Relaxed structures from a DFT study of the gas-phase abstraction WO2Cl2 + CH3 → WO2Cl + CH3Cl

They can include metastable forms and fragments. Learned potentials proposed many of the starting structures.

A free molecule (1 Cl, 2 O and 1 W atoms, doublet), relaxed in ωB97X-D3(BJ):
4
pbc="F F F"
W -0.159 0.206 0.022
Cl 0.264 -1.208 1.746
O -1.136 -0.295 -1.271
O 1.031 1.298 -0.498

The reactants' complex (1 C, 2 Cl, 3 H, 2 O and 1 W atoms, doublet), relaxed in ωB97X-D3(BJ):
9
pbc="F F F"
W -0.074 -0.199 -1.174
Cl -2.075 0.691 -0.53
Cl -0.383 -0.51 -3.388
O 1.279 0.81 -1.042
O 0.308 -1.727 -0.551
C 0.219 0.221 1.573
H -0.586 -0.423 1.934
H 0.074 1.304 1.598
H 1.239 -0.167 1.58
